Relaxed structures from a DFT study of a Si vacancy near the interface of HfO2 on Si(001)

They can include metastable forms and reference structures, such as a clean host or a free molecule. Learned potentials proposed many of the starting structures, and made any amorphous part.

A periodic cell (H4Hf39O90Si103, charge +2), relaxed in r2SCAN:
236
Lattice="10.8885 0 0 0 10.8885 0 -0.3885 -0.5417 31.6355" pbc="T T T"
O 1.281 9.256 0.165
O 1.191 4.075 0.267
Si 7.627 8.307 0.399
Si 0.154 10.426 0.427
Si 5.34 10.644 0.437
Si 2.41 3.007 0.543
Si 7.422 3.111 0.748
Si 10.877 5.121 0.669
Si 2.363 8.144 0.691
Si 5.806 4.909 0.752
Si 1.241 1.245 1.693
Si 9.309 9.409 1.698
Si 6.521 1.258 1.846
Si 9.297 3.95 1.919
Si 6.683 6.723 1.915
Si 3.906 9.421 1.878
Si 3.956 4.028 1.951
Si 1.134 6.666 1.994
Si 10.71 2.521 3.148
Si 7.989 10.781 3.12
Si 5.257 8.042 3.235
Si 10.604 8.068 3.206
Si 2.537 10.819 3.186
Si 5.197 2.567 3.291
Si 2.564 5.352 3.3
Si 8.037 5.383 3.3
Si 9.339 1.217 4.54
Si 1.136 9.433 4.521
Si 6.641 9.424 4.539
Si 3.859 1.22 4.639
Si 1.163 3.921 4.555
Si 6.61 3.97 4.574
Si 3.892 6.713 4.634
Si 9.362 6.715 4.663
Si 7.981 2.59 5.904
Si 10.721 5.305 5.947
Si 2.49 8.072 5.922
Si 5.266 10.746 5.932
Si 10.674 10.755 5.921
Si 2.501 2.585 5.967
Si 5.243 5.311 5.954
Si 7.956 8.067 5.955
Si 1.136 1.215 7.3
Si 6.625 1.228 7.287
Si 3.877 3.946 7.32
Si 9.325 3.948 7.282
Si 1.176 6.678 7.311
Si 6.596 6.685 7.295
Si 3.882 9.391 7.279
Si 9.327 9.409 7.313
Si 10.675 2.588 8.643
Si 7.951 5.313 8.631
Si 2.519 10.734 8.632
Si 7.96 -0.135 8.677
Si 5.256 2.565 8.657
Si 2.521 5.31 8.681
Si 5.215 8.018 8.65
Si 10.676 8.034 8.662
Si 3.876 1.184 9.994
Si 9.333 1.238 10.018
Si 1.137 3.936 10.017
Si 6.598 3.961 10.009
Si 3.89 6.654 10.047
Si 9.302 6.662 10
Si 1.186 9.372 10.017
Si 6.574 9.369 10.014
Si 10.725 -0.122 11.345
Si 2.526 2.554 11.331
Si 5.196 -0.193 11.384
Si 7.979 2.622 11.355
Si 5.219 5.271 11.414
Si 10.65 5.309 11.36
Si 2.514 7.987 11.406
Si 7.903 7.973 11.368
Si 6.544 1.28 12.617
Si 9.328 9.369 12.592
Si 1.191 1.25 12.747
Si 3.801 3.911 12.756
Si 9.333 3.972 12.778
Si 1.159 6.584 12.755
Si 6.577 6.593 12.808
Si 3.857 9.311 12.808
Si 8.006 -0.051 13.809
Si 10.648 8.004 13.985
Si 2.516 -0.141 14.131
Si 5.213 2.582 14.072
Si 0.024 2.812 14.072
Si 2.28 5.033 14.176
Si 7.934 5.242 14.229
Si 5.141 7.846 14.184
Si 6.695 9.39 15.09
Si 9.348 1.326 15.205
Si 1.088 9.349 15.363
Si 3.971 1.158 15.472
Si 9.423 6.625 15.461
Si 6.535 3.83 15.57
Si 3.787 6.345 15.704
Si 8.119 8.276 16.511
Si 10.339 10.585 16.501
Si 5.614 -0.123 16.595
Si 7.737 2.172 16.703
Si 2.203 7.792 16.682
O 6.722 0.947 17.221
Si 5.113 4.796 17.214
O 9.201 9.461 17.19
Si 10.674 5.861 17.331
Si 3.162 2.228 17.385
O 1.094 6.827 17.472
O 7.024 7.653 17.522
O 1.607 2.571 17.631
H 2.774 8.674 17.727
O 4.062 3.581 17.846
O 4.985 9.827 17.798
O 10.602 0.46 17.942
H 8.374 2.752 17.913
O 5.908 5.253 18.558
O 3.343 1.165 18.691
Hf 6.013 8.342 19.086
Hf 1.107 1.47 19.289
Hf 9.389 10.309 19.289
Hf 3.503 10.01 19.411
O 7.77 9.195 19.498
O 1.498 10.193 19.451
O 3.943 7.948 19.558
O -0.216 2.918 19.795
O 8.27 0.961 19.924
O 8.715 6.287 19.861
Hf 10.141 4.878 19.996
O 5.694 2.404 20.064
Hf 3.967 3.35 20.295
O 5.378 10.055 20.293
Hf 6.937 5.191 20.424
O 10.134 8.818 20.379
O 2.536 4.82 20.503
O 8.507 3.852 20.584
O 6.575 7.231 20.68
O 10.627 0.498 20.756
Hf 6.483 0.789 20.868
O 2.244 2.208 20.881
O 4.934 5.079 21.044
Hf 3.358 6.734 21.149
Hf 8.419 7.994 21.246
Hf 9.337 2.08 21.393
O 2.97 10.352 21.392
O 0.351 5.359 21.546
Hf 0.903 9.688 21.468
O 1.594 7.75 21.598
O 7.527 9.968 21.965
O 7.46 1.983 22.262
O 4.055 3.005 22.317
Hf 1.729 3.932 22.325
O 4.488 7.842 22.299
O 9.171 6.472 22.44
O 6.966 5.056 22.498
O 5.285 0.515 22.64
O -0.147 2.93 22.576
Hf 3.246 0.9 22.794
O 10.217 8.842 22.895
O 3.131 5.569 22.952
Hf 0.203 6.86 23.031
Hf 5.69 9.195 23.007
O 1.227 -0.153 23.24
O 9.39 0.763 23.349
Hf 5.093 4.623 23.255
O 7.455 8.054 23.309
O 2.083 2.331 23.637
Hf 8.662 9.84 23.792
Hf 0.283 1.543 24.106
Hf 6.793 1.59 24.146
O 0.938 5.12 24.057
Hf 7.902 6.076 24.064
O 3.446 -0.284 24.449
O 6.055 3.353 24.438
O 1.692 7.8 24.351
O 5.802 6.073 24.55
O 6.695 10.456 24.553
O 10.004 6.716 24.857
O 5.038 8.62 24.861
Hf 2.684 6.075 24.998
O 3.717 4.321 25.113
O 8.615 4.49 25.246
Hf 1.731 9.62 25.31
O 5.105 1.429 25.619
O 0.341 2.926 25.552
O 8.057 1.595 25.742
O 8.918 9.672 25.744
O 0.816 0.465 25.788
Hf -0.296 4.859 25.799
O 7.73 7.107 25.885
Hf 4.852 10.35 26
Hf 5.761 7.273 26.2
Hf 4.425 3.093 26.467
O 3.724 6.906 26.529
O 1.476 5.74 26.58
Hf 9.496 7.814 26.619
O 0.415 8.778 26.728
O 3.103 9.579 26.81
Hf 7.869 3.336 26.879
O 6.016 4.254 26.937
O 6.278 9.22 27.116
Hf 8.077 -0.119 27.374
Hf 0.548 1.878 27.386
O 2.571 2.748 27.383
O 9.852 3.436 27.365
O 9.958 6.037 27.539
O 9.884 0.552 27.876
O 4.574 0.335 27.996
O 7.148 1.704 28.018
Hf 2.451 6.725 28.194
O 6.192 6.751 28.176
O 8.982 8.952 28.242
O 1.496 0.276 28.57
O 3.764 5.289 28.672
Hf -0.007 9.778 28.738
O 4.819 2.963 28.794
O 7.9 4.325 28.782
Hf 3.169 9.986 28.88
Hf 5.94 4.902 28.951
O 1.676 8.523 29.027
O 0.595 3.016 29.112
Hf 10.173 4.664 29.054
O 6.996 -0.436 29.248
Hf 2.572 3.65 29.21
O 1.287 5.407 29.219
O 4.341 8.378 29.187
Hf 5.724 1.192 29.337
Hf 6.344 8.496 29.256
O 7.476 7.303 30.497
O 10.247 10.268 30.547
O 4.432 -0.102 30.632
O 2.814 2.395 30.752
O 5.343 4.827 30.834
H 7.228 2.242 30.888
O 9.808 5.109 30.938
H 2.626 6.932 31.163
O 6.06 8.944 31.559

A periodic cell (H4Hf39O90Si103, charge +1, net moment 1 μB), relaxed in r2SCAN:
236
Lattice="10.8885 0 0 0 10.8885 0 -0.3885 -0.5417 31.6355" pbc="T T T"
O 1.21 9.226 0.16
O 1.124 4.053 0.277
Si 7.574 8.299 0.403
Si 0.108 10.421 0.419
Si 5.294 10.637 0.422
Si 2.362 3.007 0.546
Si 5.747 4.91 0.741
Si 10.824 5.118 0.663
Si 2.302 8.129 0.699
Si 7.355 3.106 0.754
Si 1.186 1.238 1.691
Si 9.251 9.411 1.696
Si 6.452 1.252 1.85
Si 9.23 3.953 1.911
Si 6.616 6.72 1.916
Si 3.845 9.422 1.868
Si 3.894 4.036 1.959
Si 1.069 6.657 2.005
Si 10.638 2.514 3.137
Si 7.918 10.773 3.125
Si 5.183 8.037 3.236
Si 10.532 8.062 3.21
Si 2.471 10.809 3.188
Si 5.123 2.561 3.295
Si 2.486 5.341 3.316
Si 7.964 5.374 3.302
Si 9.264 1.216 4.542
Si 1.064 9.426 4.527
Si 6.563 9.418 4.546
Si 3.781 1.214 4.647
Si 1.074 3.905 4.562
Si 6.533 3.965 4.58
Si 3.812 6.714 4.64
Si 9.282 6.71 4.666
Si 7.899 2.583 5.913
Si 2.41 8.067 5.939
Si 5.181 10.736 5.945
Si 10.595 10.748 5.924
Si 2.406 2.567 5.975
Si 5.151 5.302 5.957
Si 10.628 5.29 5.956
Si 7.87 8.052 5.964
Si 1.05 1.193 7.324
Si 6.535 1.224 7.298
Si 3.776 3.936 7.32
Si 9.219 3.949 7.305
Si 1.091 6.658 7.314
Si 6.491 6.68 7.302
Si 3.794 9.39 7.308
Si 9.248 9.398 7.313
Si 10.585 2.584 8.648
Si 5.14 2.557 8.662
Si 2.434 5.298 8.699
Si 7.808 5.299 8.655
Si 5.117 8.003 8.68
Si 10.594 8.01 8.659
Si 2.426 10.716 8.683
Si 7.872 10.739 8.673
Si 3.783 1.193 10.04
Si 9.237 1.23 10.003
Si 1.046 3.925 10.034
Si 6.417 3.963 10.049
Si 9.181 6.662 9.977
Si 6.482 9.367 10.024
Si 3.793 6.636 10.09
Si 1.109 9.302 10.054
Si 10.642 -0.149 11.304
Si 7.828 2.599 11.309
Si 10.505 5.294 11.319
Si 2.432 2.573 11.4
Si 7.81 7.971 11.373
Si 5.101 10.679 11.411
Si 5.032 5.251 11.539
Si 2.412 7.899 11.502
Si 6.436 1.288 12.635
Si 9.232 9.404 12.568
Si 1.096 1.178 12.718
Si 9.18 3.926 12.686
Si 0.969 6.481 12.811
Si 6.502 6.586 12.824
Si 3.794 9.28 12.854
Si 3.546 3.94 12.991
Si 7.974 0.016 13.822
Si -0.101 2.78 13.944
Si 10.555 8.062 13.948
Si 5.131 2.61 14.104
Si 2.462 -0.149 14.155
Si 7.918 5.256 14.191
Si 5.199 7.923 14.247
Si 1.499 4.64 14.38
Si 6.777 9.422 15.135
Si 9.349 1.327 15.23
Si 9.445 6.62 15.412
Si 1.106 9.275 15.383
Si 3.967 1.129 15.488
Si 6.536 3.838 15.538
Si 4.167 6.707 16.057
Si 0.537 5.735 16.437
Si 8.202 8.248 16.526
Si 10.397 10.569 16.495
Si 5.633 -0.117 16.608
Si 7.733 2.194 16.707
Si 2.054 7.529 16.653
O 6.704 0.986 17.238
Si 5.226 4.823 17.244
O 9.261 9.458 17.205
Si 3.237 2.254 17.393
O 1.67 2.551 17.611
O 7.102 7.654 17.551
O 4.114 3.633 17.838
O 5.002 9.854 17.834
O -0.209 0.456 17.932
H 8.355 2.797 17.91
O 0.152 5.189 17.927
H 1.995 7.95 18.08
O 6.071 5.172 18.586
O 3.424 1.218 18.727
Hf 6.071 8.354 19.088
Hf 1.189 1.475 19.276
Hf 9.456 10.32 19.278
O 3.983 7.99 19.543
O 7.818 9.237 19.5
Hf 3.589 10.049 19.464
O 1.593 10.205 19.452
O -0.098 2.927 19.815
Hf 10.308 4.93 19.776
O 8.347 0.987 19.887
O 8.828 6.323 19.877
O 5.742 2.351 20.035
Hf 4.056 3.348 20.292
O 8.62 3.874 20.44
Hf 7.069 5.204 20.415
O 10.208 8.835 20.365
O 5.447 10.032 20.369
O 2.62 4.824 20.481
O 6.65 7.245 20.664
O -0.196 0.512 20.752
Hf 6.581 0.787 20.86
O 2.316 2.219 20.893
O 5.027 5.072 21.035
Hf 3.423 6.733 21.134
Hf 8.506 7.99 21.223
Hf 9.413 2.162 21.311
O 3.033 10.376 21.429
O 0.398 5.373 21.468
Hf 0.961 9.704 21.47
O 1.663 7.762 21.585
O 7.612 9.992 21.969
O 7.544 2.024 22.215
O 4.154 2.992 22.312
Hf 1.749 3.944 22.266
O 4.558 7.832 22.281
O 9.231 6.485 22.449
O 7.057 5.045 22.49
O 5.37 0.545 22.647
O -0.114 2.943 22.579
Hf 3.325 0.95 22.796
O 3.182 5.559 22.928
O 10.279 8.846 22.88
Hf 0.261 6.85 22.993
Hf 5.76 9.207 22.961
Hf 5.171 4.613 23.233
O 1.257 -0.15 23.25
O 7.502 8.058 23.291
O 9.398 0.781 23.422
O 2.127 2.36 23.615
Hf 8.722 9.834 23.791
O 0.977 5.124 24.024
Hf 0.326 1.553 24.09
Hf 6.898 1.59 24.106
Hf 7.96 6.084 24.053
O 1.747 7.799 24.336
O 3.48 -0.246 24.448
O 6.163 3.352 24.403
O 5.852 6.076 24.529
O 6.747 10.46 24.544
O 10.057 6.72 24.848
O 5.08 8.638 24.823
Hf 2.732 6.063 24.966
O 3.783 4.312 25.1
O 8.658 4.495 25.247
Hf 1.768 9.629 25.284
O 0.383 2.932 25.545
O 5.165 1.449 25.6
O 8.949 9.668 25.75
O 0.857 0.475 25.785
O 8.092 1.582 25.774
Hf -0.253 4.864 25.783
O 7.772 7.112 25.877
Hf 4.9 10.368 25.963
Hf 5.797 7.289 26.164
Hf 4.446 3.08 26.469
O 3.766 6.907 26.498
O 1.524 5.733 26.557
Hf 9.541 7.815 26.605
O 0.455 8.787 26.71
O 3.145 9.579 26.782
Hf 7.898 3.333 26.867
O 6.039 4.232 26.939
O 6.305 9.22 27.103
Hf 8.108 -0.121 27.371
Hf 0.573 1.877 27.373
O 2.596 2.74 27.38
O 9.882 3.434 27.358
O 10.005 6.037 27.527
O 9.915 0.548 27.874
O 4.606 0.34 27.969
O 7.187 1.704 28.043
O 6.215 6.745 28.148
Hf 2.493 6.728 28.165
O 9.022 8.944 28.238
O 1.523 0.275 28.567
O 3.795 5.282 28.635
Hf 0.017 9.774 28.737
O 4.836 2.956 28.808
O 7.926 4.331 28.771
Hf 3.19 9.985 28.838
Hf 5.967 4.9 28.942
Hf 10.207 4.665 29.04
O 1.697 8.52 29.013
O 0.624 3.019 29.104
O 7.009 -0.456 29.246
Hf 2.6 3.652 29.204
O 1.326 5.41 29.206
O 4.342 8.354 29.155
Hf 6.341 8.483 29.235
Hf 5.749 1.182 29.327
O 7.435 7.285 30.504
O 10.237 10.278 30.535
O 4.417 -0.112 30.605
O 2.791 2.415 30.769
O 5.317 4.827 30.82
H 7.178 2.235 30.896
O 9.801 5.119 30.916
H 2.57 6.908 31.18
O 6.017 8.937 31.557

A periodic cell (H4Hf39O90Si103), relaxed in r2SCAN:
236
Lattice="10.8885 0 0 0 10.8885 0 -0.3885 -0.5417 31.6355" pbc="T T T"
O 1.288 9.241 0.174
O 1.171 4.053 0.286
Si 7.617 8.319 0.376
Si 0.158 10.411 0.405
Si 5.343 10.657 0.427
Si 2.414 3.008 0.521
Si 7.427 3.105 0.747
Si 5.816 4.908 0.721
Si 10.868 5.114 0.658
Si 2.373 8.133 0.698
Si 1.242 1.236 1.676
Si 9.309 9.404 1.69
Si 6.519 1.26 1.857
Si 9.292 3.949 1.926
Si 3.964 4.029 1.935
Si 6.682 6.723 1.9
Si 3.913 9.424 1.877
Si 1.133 6.656 1.994
Si 10.712 2.51 3.145
Si 7.989 10.776 3.123
Si 5.256 8.036 3.235
Si 10.601 8.063 3.206
Si 2.531 10.812 3.184
Si 5.193 2.572 3.296
Si 2.568 5.341 3.3
Si 8.028 5.383 3.301
Si 1.133 9.426 4.53
Si 6.64 9.418 4.545
Si 3.852 1.217 4.639
Si 9.337 1.208 4.55
Si 1.167 3.906 4.556
Si 6.606 3.971 4.588
Si 3.894 6.709 4.644
Si 9.358 6.709 4.666
Si 7.976 2.583 5.92
Si 10.719 5.289 5.944
Si 2.486 8.063 5.939
Si 5.256 10.742 5.938
Si 10.67 10.743 5.941
Si 2.498 2.574 5.983
Si 5.243 5.31 5.98
Si 7.954 8.059 5.966
Si 1.13 1.206 7.324
Si 6.607 1.223 7.305
Si 3.877 3.934 7.342
Si 9.326 3.943 7.296
Si 1.171 6.651 7.321
Si 6.604 6.685 7.326
Si 3.875 9.394 7.299
Si 9.324 9.387 7.338
Si 7.947 -0.143 8.685
Si 5.25 2.565 8.701
Si 10.674 2.589 8.669
Si 2.516 5.29 8.707
Si 7.964 5.304 8.666
Si 5.209 8.019 8.672
Si 10.67 7.986 8.685
Si 2.504 10.725 8.669
Si 3.839 1.203 10.041
Si 9.311 1.238 10.02
Si 1.174 9.317 10.034
Si 6.564 9.373 10.04
Si 1.136 3.925 10.072
Si 6.609 3.965 10.057
Si 3.888 6.642 10.061
Si 9.324 6.616 10.074
Si 10.691 -0.16 11.306
Si 5.175 -0.17 11.4
Si 2.49 2.557 11.437
Si 8.012 2.636 11.406
Si 2.502 7.928 11.446
Si 7.889 7.948 11.383
Si 5.206 5.276 11.454
Si 10.69 5.269 11.487
Si 6.513 1.332 12.625
Si 9.301 9.364 12.58
Si 1.126 1.139 12.749
Si 3.806 3.938 12.844
Si 6.576 6.592 12.85
Si 3.86 9.282 12.786
Si 9.398 3.899 12.914
Si 1.214 6.531 12.907
Si 7.9 -0.087 13.769
Si 10.66 8.051 13.965
Si 2.525 -0.193 14.099
Si 5.226 2.621 14.147
Si 7.923 5.206 14.248
Si 5.154 7.913 14.217
Si -0.071 2.488 14.281
Si 2.508 5.101 14.517
Si 6.527 9.569 15.129
Si 9.129 1.191 15.251
Si 3.734 1.328 15.434
Si 9.327 6.733 15.362
Si 1.075 9.373 15.42
Si 6.473 3.97 15.701
Si 3.897 6.564 15.811
Si 1.822 2.883 15.873
Si 8.012 8.374 16.447
Si 10.248 10.543 16.521
Si 5.392 0.049 16.715
Si 2.026 7.677 16.726
Si 7.63 2.236 16.753
Si 0.226 6.143 16.752
O 9.134 9.426 17.189
O 6.536 1.092 17.29
O 6.878 7.719 17.342
O 1.48 2.542 17.43
Si 5.103 5.116 17.395
H 8.389 2.725 17.928
O 4.912 9.925 17.907
O 10.485 0.408 17.958
O 4.135 4.01 18.074
O 0.002 5.321 18.08
H 2.099 8.081 18.149
O 5.878 5.851 18.655
Hf 5.993 8.067 19.115
Hf 0.968 1.58 19.168
Hf 9.207 10.314 19.31
O 7.75 9.012 19.401
O 1.746 10.522 19.367
O 3.933 8.012 19.592
O 10.463 2.886 19.675
Hf 3.708 10.173 19.651
O 4.358 1.232 19.8
O 8.648 6.242 19.81
O 8.062 0.983 19.876
Hf 10.123 4.91 19.941
O 6.062 3.138 20.118
Hf 4.004 3.414 20.057
O 10.183 8.835 20.239
O 2.562 4.835 20.457
Hf 6.895 5.073 20.515
O 5.533 9.879 20.594
O 10.542 0.483 20.688
Hf 6.234 1.105 20.749
O 2.112 2.329 20.662
O 8.559 3.891 20.73
O 6.589 7.248 20.854
O 4.881 5.192 21.095
Hf 3.353 6.752 21.14
Hf 8.489 7.947 21.197
Hf 9.255 2.079 21.354
Hf 0.859 9.707 21.424
O 0.374 5.344 21.491
O 1.544 7.764 21.557
O 2.906 10.268 21.557
O 7.766 9.896 21.85
O 7.368 2.019 22.205
O 4.016 2.982 22.213
Hf 1.745 3.897 22.181
O 4.43 7.838 22.344
O 9.173 6.388 22.412
O -0.154 2.883 22.482
O 5.293 0.568 22.622
O 6.934 4.968 22.559
Hf 5.806 9.176 22.706
Hf 3.283 0.93 22.768
O 10.205 8.779 22.776
O 3.064 5.546 22.929
Hf 0.203 6.827 22.975
Hf 5.014 4.58 23.211
O 1.062 -0.219 23.27
O 7.493 8.029 23.302
O 9.277 0.843 23.381
O 2.049 2.309 23.551
Hf 8.688 9.824 23.725
O 0.894 5.111 24.037
Hf 7.874 6.066 24.029
Hf 0.243 1.556 24.051
Hf 6.846 1.557 24.107
O 1.658 7.796 24.334
O 5.927 3.269 24.433
O 6.755 10.428 24.356
O 3.348 -0.17 24.477
O 5.752 6.048 24.518
O 9.974 6.723 24.831
O 5.049 8.669 24.752
Hf 2.645 6.062 24.944
O 3.667 4.3 25.073
O 8.589 4.463 25.228
Hf 1.68 9.639 25.253
O 0.317 2.927 25.513
O 5.211 1.348 25.637
O 8.891 9.66 25.716
O 0.77 0.476 25.771
O 8.05 1.566 25.776
Hf 10.569 4.864 25.752
O 7.695 7.069 25.875
Hf 4.813 10.308 25.914
Hf 5.717 7.306 26.087
Hf 4.466 3.059 26.354
O 3.702 6.9 26.481
O 1.456 5.721 26.553
Hf 9.451 7.811 26.576
O 0.382 8.785 26.713
O 3.078 9.556 26.773
Hf 7.872 3.326 26.879
O 6.01 4.224 26.906
O 6.273 9.245 27.06
Hf 8.059 -0.106 27.337
Hf 0.544 1.875 27.338
O 2.583 2.725 27.317
O 9.854 3.432 27.355
O 9.95 6.04 27.519
O 9.874 0.545 27.864
O 4.546 0.33 27.97
O 7.153 1.722 28.045
Hf 2.417 6.712 28.131
O 6.158 6.758 28.107
O 8.949 8.943 28.222
O 1.482 0.263 28.548
O 3.751 5.309 28.655
Hf -0.025 9.764 28.683
O 4.795 2.969 28.77
O 7.887 4.347 28.757
Hf 3.155 9.971 28.819
Hf 5.919 4.915 28.894
Hf 10.187 4.665 29.02
O 1.671 8.499 28.995
O 0.613 3.011 29.079
Hf 2.595 3.633 29.138
O 6.972 -0.436 29.221
O 1.283 5.398 29.193
O 4.372 8.418 29.198
Hf 6.362 8.491 29.181
Hf 5.688 1.185 29.296
O 7.463 7.311 30.479
O 10.25 10.228 30.526
O 4.43 -0.069 30.648
O 2.809 2.421 30.732
O 5.365 4.822 30.806
H 7.255 2.222 30.902
O 9.812 5.091 30.922
H 2.636 6.915 31.177
O 6.069 8.964 31.575

A periodic cell (H4Hf39O90Si103, charge -1, net moment 1 μB), relaxed in r2SCAN:
236
Lattice="10.8885 0 0 0 10.8885 0 -0.3885 -0.5417 31.6355" pbc="T T T"
O 6.52 9.691 0.024
O 1.256 4.334 0.149
O 1.336 9.475 0.155
Si 7.634 8.469 0.388
Si 0.094 10.526 0.388
Si 5.442 10.855 0.537
Si 2.335 3.117 0.59
Si 10.836 5.274 0.604
Si 5.801 5.047 0.723
Si 2.384 8.331 0.693
Si 7.437 3.253 0.77
Si 1.132 1.392 1.702
Si 9.307 9.534 1.742
Si 9.305 4.106 1.938
Si 3.943 4.163 1.932
Si 1.107 6.837 1.946
Si 6.667 6.875 1.895
Si 3.925 9.612 1.886
Si 6.574 1.442 1.968
Si 8.022 0.049 3.19
Si 2.51 0.104 3.18
Si 10.675 2.683 3.202
Si 5.255 8.21 3.242
Si 10.612 8.217 3.235
Si 5.19 2.752 3.335
Si 2.544 5.518 3.268
Si 8.031 5.559 3.299
Si 1.132 9.607 4.545
Si 9.331 1.381 4.617
Si 1.155 4.103 4.567
Si 6.603 4.163 4.603
Si 3.873 6.886 4.63
Si 6.63 9.589 4.572
Si 3.827 1.401 4.653
Si 9.343 6.883 4.687
Si 2.485 8.248 5.947
Si 5.241 0.039 5.954
Si 10.681 0.036 5.975
Si 2.486 2.776 5.993
Si 7.958 2.775 5.951
Si 5.23 5.506 5.977
Si 10.706 5.478 5.972
Si 7.948 8.243 5.992
Si 1.128 1.411 7.342
Si 6.587 1.419 7.327
Si 3.864 4.142 7.347
Si 9.311 4.134 7.325
Si 1.155 6.864 7.338
Si 6.58 6.875 7.336
Si 3.862 9.584 7.321
Si 9.314 9.586 7.359
Si 2.499 0.053 8.686
Si 7.946 0.065 8.708
Si 5.227 2.773 8.708
Si 10.664 2.778 8.693
Si 2.504 5.503 8.713
Si 7.941 5.504 8.679
Si 5.199 8.213 8.692
Si 10.666 8.212 8.715
Si 6.564 9.572 10.044
Si 3.833 1.416 10.06
Si 9.313 1.435 10.066
Si 1.127 4.133 10.071
Si 6.58 4.164 10.066
Si 9.302 6.834 10.068
Si 3.857 6.859 10.085
Si 1.151 9.585 10.071
Si 5.181 0.035 11.394
Si 10.689 0.085 11.425
Si 7.988 2.841 11.411
Si 2.477 8.197 11.447
Si 7.907 8.187 11.399
Si 2.481 2.78 11.45
Si 5.187 5.486 11.46
Si 10.66 5.48 11.451
Si 6.537 1.492 12.635
Si 9.312 9.56 12.685
Si 1.114 6.835 12.829
Si 6.573 6.819 12.812
Si 3.83 9.563 12.799
Si 1.123 1.462 12.866
Si 3.774 4.16 12.856
Si 9.319 4.165 12.884
Si 7.91 0.104 13.874
Si 5.232 2.795 14.083
Si 10.544 8.138 14.114
Si 5.176 8.164 14.145
Si 2.484 0.048 14.173
Si 7.988 5.563 14.242
Si -0.164 2.867 14.327
Si 2.377 5.469 14.325
Si 6.657 9.606 15.235
Si 9.213 1.379 15.335
Si 1.114 9.471 15.426
Si 3.999 1.332 15.458
Si 6.593 4.1 15.508
Si 3.863 6.792 15.6
Si 9.546 6.649 15.664
Si 1.208 4.066 15.983
Si 10.343 -0.239 16.544
Si 8.157 8.346 16.455
Si 5.555 0.124 16.736
Si 7.678 2.422 16.765
Si 2.394 8.123 16.823
Si 3.021 2.872 16.9
Si 5.088 5.224 16.937
O 9.18 9.561 17.212
O 6.621 1.257 17.3
O 0.669 4.491 17.482
O 4.098 3.989 17.552
O 7.07 8.035 17.611
H 1.557 7.339 17.776
O -0.166 0.369 18.033
H 8.343 2.983 17.969
O 4.882 10.287 18.035
O 5.724 5.905 18.234
O 2.678 2.144 18.375
O 9.997 6.11 19.241
Hf 6.23 7.569 19.29
Hf 9.374 10.081 19.306
Hf 1.222 1.133 19.412
Hf 0.246 4.574 19.471
O 1.925 10.125 19.513
O 4.117 7.777 19.592
O -0.112 2.597 19.663
Hf 3.916 9.833 19.725
O 5.995 2.686 19.926
O 8.032 8.69 19.902
O 10.608 8.652 19.863
O 8.189 0.691 20.012
Hf 3.96 3.046 20.1
O 2.366 4.437 20.249
O 7.328 6.259 20.312
O 4.345 0.905 20.428
O 8.853 3.834 20.449
O 4.85 4.896 20.604
Hf 9.176 7.164 20.609
O 5.737 9.614 20.71
O -0.239 0.211 20.765
Hf 6.955 4.279 20.798
Hf 6.366 0.801 20.938
O 2.173 1.936 21.044
Hf 3.571 6.41 21.13
Hf 9.408 2.053 21.225
Hf 1.022 9.324 21.361
O 0.459 5.097 21.512
O 1.73 7.424 21.535
O 2.978 9.941 21.736
O 7.425 2.258 22.038
O 4.972 7.398 22.058
O 4.086 2.956 22.259
Hf 1.759 3.68 22.319
O 10.201 8.314 22.253
O 9.144 6.048 22.37
O -0.11 2.751 22.533
O 7.461 10.427 22.524
Hf 3.396 0.829 22.635
O 6.717 4.783 22.696
Hf 5.848 9.006 22.811
O 5.369 0.505 22.886
O 3.181 5.333 22.938
Hf 0.233 6.511 22.939
O 7.584 8.061 23.204
O 9.289 0.85 23.291
Hf 9.105 9.628 23.386
O 0.491 10.182 23.43
O 2.048 2.006 23.605
Hf 5.033 4.186 23.729
Hf 7.781 6.079 23.931
Hf 7.282 1.308 23.981
Hf 0.211 1.413 24.145
O 0.921 4.897 24.06
O 1.61 7.598 24.287
O 3.114 10.439 24.333
O 5.583 5.965 24.575
O 6.312 2.941 24.663
O 9.917 6.649 24.724
O 5.084 8.728 24.673
Hf 2.616 5.926 24.966
O 8.481 4.504 25.103
Hf 1.514 9.487 25.212
O 6.523 0.008 25.318
O 3.598 4.142 25.261
O 8.903 9.555 25.331
O 4.242 1.513 25.548
O 0.238 2.842 25.541
O 8.418 1.602 25.655
Hf 10.416 4.759 25.741
Hf 4.58 -0.412 25.82
O 0.734 0.394 25.848
O 7.537 7.068 25.774
Hf 5.578 7.332 26.146
Hf 9.329 7.756 26.44
O 1.305 5.64 26.5
O 3.558 6.852 26.501
Hf 7.571 3.276 26.593
O 0.259 8.659 26.706
O 2.957 9.465 26.744
Hf 4.059 2.914 26.815
O 5.715 4.192 26.901
Hf 7.785 -0.137 27.007
O 6.033 9.173 27.09
O 9.587 3.424 27.248
Hf 0.231 1.814 27.387
O 9.737 5.996 27.41
O 6.829 1.655 27.635
O 2.188 2.765 27.631
O 9.641 0.442 27.791
O 4.296 0.437 27.948
O 8.724 8.893 28.005
Hf 2.112 6.611 28.098
O 5.938 6.775 28.147
O 1.229 0.21 28.569
Hf -0.287 9.721 28.645
O 7.652 4.318 28.679
O 3.394 5.207 28.743
Hf 2.928 9.919 28.677
O 4.747 2.957 28.898
Hf 5.699 4.89 28.868
O 1.516 8.43 28.948
Hf 9.725 4.643 28.968
O 6.925 -0.374 29.069
Hf 5.588 1.148 29.249
O 0.116 2.98 29.177
O 0.874 5.434 29.169
Hf 6.293 8.57 29.162
Hf 2.028 3.696 29.406
O 4.342 8.719 29.404
O 7.476 7.484 30.483
O 10.063 10.174 30.507
O 4.63 0.256 30.831
O 2.603 2.341 30.761
O 5.317 4.968 30.812
H 7.26 2.317 30.941
O 9.621 5.128 30.913
H 2.629 7.094 31.171
